Relaxed surfaces of BaZnBiAs (I4/mmm)

Miller indices refer to the conventional cell with roughly a = 4.5 Å, c = 22.9 Å. A slab's termination, or an adsorbate's site, needn't be the most stable one. Unless it was free, the lattice is the bulk crystal's, which may come from another functional.

A (101) slab (12 As, 12 Ba, 12 Bi and 12 Zn atoms), relaxed in r2SCAN+rVV10:
48
Lattice="4.4184 0 0 0 23.4442 0 0 0 28.8176" pbc="T T F"
Bi 0 0.107 7.589
As 2.209 5.026 8.931
As 0 16.761 8.935
Zn 2.209 17.677 9.542
Ba 0 20.424 9.514
Zn 0 5.906 9.57
Ba 2.209 8.644 9.618
Bi 2.209 23.273 9.619
Bi 0 11.585 9.785
Ba 0 2.642 10.318
Ba 2.209 14.511 10.499
Zn 2.209 5.657 11.375
Zn 0 17.451 11.368
As 0 7.231 11.686
As 2.209 18.969 11.685
Bi 2.209 11.278 11.909
Bi 0 22.934 12.203
As 2.209 3.839 13.062
As 0 15.585 13.06
Zn 0 5.245 13.344
Zn 2.209 17.006 13.341
Ba 2.209 8.101 14.004
Ba 0 19.837 14.019
Bi 2.209 22.645 14.279
Bi 0 10.855 14.538
Ba 0 1.955 14.814
Ba 2.209 13.664 14.799
Zn 2.209 4.811 15.474
Zn 0 16.495 15.477
As 0 6.217 15.755
As 2.209 17.916 15.757
Bi 2.209 10.567 16.615
Bi 0 22.223 16.909
As 2.209 2.826 17.132
As 0 14.532 17.133
Zn 0 4.4 17.443
Zn 2.209 16.05 17.449
Ba 0 18.99 18.319
Ba 2.209 7.415 18.499
Bi 2.209 21.916 19.033
Ba 0 1.412 19.2
Zn 2.209 4.151 19.248
Bi 0 10.228 19.198
Ba 2.209 13.077 19.304
Zn 0 15.824 19.275
As 0 5.03 19.886
As 2.209 16.74 19.883
Bi 2.209 9.95 21.228

A (101) slab (6 As, 6 Ba, 6 Bi and 6 Zn atoms), relaxed in r2SCAN+rVV10 with the first 8 atoms held:
24
Lattice="4.4184 0 0 -2.2092 11.7221 0 0 0 27.9945" pbc="T T F"
Bi 2.209 11.306 12.239
As 2.209 3.873 13.062
Zn 0 5.237 13.324
Ba 2.209 8.035 13.861
Bi 0 10.889 14.409
Ba 0 2.021 14.957
Zn 2.209 4.82 15.494
As 0 6.184 15.755
Bi 0 0.159 7.65
As 2.209 4.983 8.875
Zn 0 5.903 9.462
Ba 2.209 8.698 9.508
Bi 0 11.546 9.673
Ba 0 2.688 10.362
Zn 2.209 5.66 11.293
As 0 7.192 11.61
Bi 2.209 10.546 16.949
As 2.209 2.891 17.239
Zn 0 4.413 17.532
Ba 2.209 7.325 18.295
Bi 0 10.22 19.089
Ba 0 1.426 19.282
Zn 2.209 4.19 19.383
As 0 5.099 19.961

A (103) slab (6 As, 6 Ba, 6 Bi and 6 Zn atoms), relaxed in r2SCAN+rVV10 with the first 8 atoms held:
24
Lattice="4.4184 0 0 -2.2092 13.2835 0 0 0 26.8228" pbc="T T F"
Bi 2.209 12.181 11.729
Ba 2.209 8.56 12.194
Zn 2.209 4.988 12.686
As 0 6.192 13.379
Bi 0 11.079 13.644
As 2.209 2.683 13.908
Zn 0 3.886 14.601
Ba 0 0.314 15.094
Bi 0 0.866 7.567
Ba 2.209 10.594 8.47
Zn 2.209 7.012 9.207
As 0 8.238 9.434
Bi 0 13.274 9.416
As 2.209 4.765 10.15
Zn 0 5.976 10.775
Ba 0 2.465 11.059
Bi 2.209 9.961 15.94
Ba 2.209 6.435 16.075
Zn 2.209 2.972 16.475
As 0 4.19 17.148
As 2.209 0.727 17.898
Bi 0 8.977 17.868
Zn 0 1.956 18.066
Ba 2.209 11.755 18.845

A (105) slab (8 As, 8 Ba, 8 Bi and 8 Zn atoms), relaxed in r2SCAN+rVV10 with the first 14 atoms held:
32
Lattice="4.4184 0 0 -2.2092 15.9543 0 0 0 27.7555" pbc="T T F"
Ba 2.209 4.68 11.467
As 0 14.517 11.721
Bi 2.209 8.307 11.885
As 0 2.096 12.049
Ba 2.209 11.933 12.303
Zn 2.209 15.519 12.682
Bi 0 6.777 13.479
Zn 0 13.99 14.276
Ba 2.209 1.621 14.655
As 0 11.458 14.909
Bi 2.209 5.248 15.073
As 2.209 14.991 15.238
Ba 2.209 8.874 15.491
Zn 2.209 12.46 15.87
Zn 2.209 3.88 8.182
Bi 2.209 11.365 8.275
Ba 2.209 7.706 8.438
As 2.209 1.422 8.557
As 0 5.011 8.68
Ba 2.209 14.96 9.215
Zn 0 2.495 9.448
Bi 0 10.13 9.993
Zn 2.209 1.103 11.102
Bi 0 3.739 16.638
Zn 0 11.04 17.505
Ba 0 14.561 17.921
As 0 8.489 18.247
As 2.209 12.061 18.393
Ba 2.209 5.932 18.535
Bi 2.209 2.257 18.792
Zn 2.209 9.637 18.754
Bi 0 0.673 20.054

A (102) slab (10 As, 10 Ba, 10 Bi and 10 Zn atoms), relaxed in r2SCAN+rVV10 with the first 17 atoms held:
40
Lattice="4.4184 0 0 0 24.6617 0 0 0 27.1538" pbc="T T F"
As 0 16.408 11.528
Zn 2.209 5.374 12.025
Bi 0 11.539 12.025
Zn 2.209 17.705 12.025
Bi 0 23.87 12.025
As 0 6.67 12.522
Ba 0 20.365 13.046
Ba 2.209 14.252 13.066
As 2.209 3.286 13.59
Zn 0 4.582 14.088
Bi 2.209 10.748 14.088
Zn 0 16.913 14.088
Bi 2.209 23.078 14.088
As 2.209 18.209 14.585
Ba 0 1.13 15.129
Ba 2.209 7.243 15.109
As 0 14.825 15.653
Bi 0 0.576 7.614
Ba 0 21.867 9.017
As 2.209 5.062 9.523
Bi 2.209 24.649 9.581
Bi 2.209 12.18 10.029
Zn 0 5.914 10.124
Zn 0 18.495 10.298
As 2.209 19.74 10.362
Ba 0 2.641 10.786
Ba 2.209 8.716 11.006
Zn 2.209 3.931 16.098
Zn 2.209 16.222 16.126
Bi 0 10.051 16.18
Bi 0 22.309 16.524
As 0 5.236 16.565
Ba 2.209 12.804 17.04
Ba 0 18.887 17.267
As 2.209 1.934 17.846
Zn 0 3.172 17.822
Zn 0 15.637 18.019
As 2.209 16.5 18.637
Bi 2.209 21.637 18.587
Ba 0 24.524 19.13
